Relaxed crystal structures

BaIrP (P213), relaxed in PBE:
{"group": "P2_13", "cell": {"a": 6.528}, "sites": [["Ba", "4a", 0.1281, 0.1281, 0.1281], ["Ir", "4a", 0.4029, 0.4029, 0.4029], ["P", "4a", 0.8463, 0.8463, 0.8463]]}
